Relaxed point defects in Dy5Pd2Sb (I4/mcm)

Each is one defect in a periodic cell, named by the atoms that it adds and removes. Nearby atoms may have rearranged, and its site needn't be the most stable one. Unless it was free, the lattice is the bulk crystal's, which may come from another functional.

One interstitial H atom (Dy10HPd4Sb2), relaxed in r2SCAN with the lattice free:
17
Lattice="-7.7508 0 0 0 -7.7508 0 3.8754 3.8754 6.7514" pbc="T T T"
Pd -2.816 -6.693 0.01
Pd -4.931 -1.057 0.01
Dy -5.084 -6.54 1.923
Dy -1.203 -5.079 1.904
Dy -6.545 -2.671 1.904
Dy -2.663 -1.21 1.923
Sb -3.874 -3.875 3.375
H -3.874 0 3.375
Sb 0.002 0 3.375
Dy -1.203 -2.671 4.846
Dy 2.667 -1.21 4.827
Dy -2.663 1.211 4.827
Dy 1.206 2.671 4.846
Pd -2.816 -1.057 6.74
Pd 2.82 1.058 6.74
Dy -3.874 -3.875 6.751
Dy 0.002 0 6.751
